Relaxed structures from a DFT study of the reaction C2H4(g) → C2H4* (addition to dangling bonds; one C atom bonds to each site) at the two atoms of one dimer (bare Si and bare Si) on clean Si(001)-2×1

They can include metastable forms and reference structures, such as a clean host or a free molecule. Learned potentials proposed many of the starting structures, and made any amorphous part.

A slab (C2H36Si112), relaxed in r2SCAN+rVV10 with the first 64 atoms held:
150
Lattice="15.3748 0 0 0 15.3748 0 0 0 25" pbc="T T F"
H 1.922 0.789 6
H 5.766 0.789 6
H 9.609 0.789 6
H 13.453 0.789 6
H 1.922 3.055 6
H 5.766 3.055 6
H 9.609 3.055 6
H 13.453 3.055 6
H 1.922 4.633 6
H 5.766 4.633 6
H 9.609 4.633 6
H 13.453 4.633 6
H 1.922 6.899 6
H 5.766 6.899 6
H 9.609 6.899 6
H 13.453 6.899 6
H 1.922 8.476 6
H 5.766 8.476 6
H 9.609 8.476 6
H 13.453 8.476 6
H 1.922 10.742 6
H 5.766 10.742 6
H 9.609 10.742 6
H 13.453 10.742 6
H 1.922 12.32 6
H 5.766 12.32 6
H 9.609 12.32 6
H 13.453 12.32 6
H 1.922 14.586 6
H 5.766 14.586 6
H 9.609 14.586 6
H 13.453 14.586 6
Si 1.922 1.922 6.968
Si 5.766 1.922 6.968
Si 9.609 1.922 6.968
Si 13.453 1.922 6.968
Si 1.922 5.766 6.968
Si 5.766 5.766 6.968
Si 9.609 5.766 6.968
Si 13.453 5.766 6.968
Si 1.922 9.609 6.968
Si 5.766 9.609 6.968
Si 9.609 9.609 6.968
Si 13.453 9.609 6.968
Si 1.922 13.453 6.968
Si 5.766 13.453 6.968
Si 9.609 13.453 6.968
Si 13.453 13.453 6.968
Si 0 1.922 8.327
Si 3.844 1.922 8.327
Si 7.687 1.922 8.327
Si 11.531 1.922 8.327
Si 0 5.766 8.327
Si 3.844 5.766 8.327
Si 7.687 5.766 8.327
Si 11.531 5.766 8.327
Si 0 9.609 8.327
Si 3.844 9.609 8.327
Si 7.687 9.609 8.327
Si 11.531 9.609 8.327
Si 0 13.453 8.327
Si 3.844 13.453 8.327
Si 7.687 13.453 8.327
Si 11.531 13.453 8.327
Si 3.862 0 9.685
Si 7.628 0 9.684
Si 11.548 0 9.686
Si 15.311 0 9.682
Si 3.908 3.844 9.682
Si 7.669 3.841 9.682
Si 11.59 3.844 9.684
Si 15.356 3.844 9.687
Si 3.861 7.687 9.685
Si 7.622 7.688 9.677
Si 11.549 7.687 9.682
Si 15.309 7.687 9.681
Si 3.91 11.53 9.683
Si 7.67 11.533 9.683
Si 11.591 11.531 9.684
Si 15.357 11.531 9.686
Si 1.891 0 10.939
Si 9.582 0.001 10.948
Si 1.953 3.844 10.94
Si 9.633 3.844 10.941
Si 1.889 7.687 10.938
Si 9.578 7.69 10.93
Si 1.954 11.531 10.94
Si 9.634 11.532 10.943
Si 5.74 -0.001 11.142
Si 13.425 0 11.143
Si 5.796 3.843 11.141
Si 13.478 3.845 11.144
Si 5.74 7.687 11.14
Si 13.425 7.687 11.142
Si 5.798 11.528 11.143
Si 13.479 11.53 11.143
Si 9.604 5.769 12.248
Si 1.925 1.921 12.267
Si 9.613 1.925 12.274
Si 1.922 5.767 12.267
Si 1.925 9.607 12.266
Si 9.61 9.609 12.252
Si 1.926 13.453 12.268
Si 9.614 13.453 12.274
Si 5.778 5.766 12.547
Si 5.772 1.921 12.551
Si 13.454 1.922 12.552
Si 13.441 5.767 12.555
Si 5.783 9.605 12.551
Si 13.445 9.608 12.553
Si 5.773 13.451 12.551
Si 13.455 13.453 12.551
Si 0.109 1.813 13.802
Si 7.798 1.815 13.809
Si 3.742 2.028 13.802
Si 11.43 2.033 13.811
Si 3.746 5.659 13.797
Si 11.382 5.671 13.762
Si 0.102 5.871 13.801
Si 7.812 5.882 13.797
Si 0.105 9.502 13.799
Si 7.817 9.483 13.805
Si 3.748 9.716 13.798
Si 11.391 9.7 13.765
Si 3.744 13.347 13.803
Si 11.431 13.347 13.81
Si 0.109 13.559 13.802
Si 7.8 13.553 13.808
Si 2.856 -0.001 14.538
Si 10.545 0.002 14.546
Si 0.994 3.843 14.533
Si 8.682 3.849 14.523
Si 2.869 7.688 14.537
Si 0.995 11.53 14.533
Si 8.685 11.518 14.525
Si 10.734 7.691 14.815
Si 10.903 3.864 15.242
Si 10.907 11.514 15.237
Si 0.631 -0.001 15.262
Si 3.218 3.845 15.256
Si 0.642 7.687 15.256
Si 8.283 7.677 15.328
Si 3.22 11.529 15.256
Si 8.32 15.372 15.26
H 12.917 8.414 16.185
H 12.693 6.586 16.354
C 12.266 7.58 16.421
C 11.037 7.781 17.006
H 10.686 8.78 17.239
H 10.47 6.95 17.408
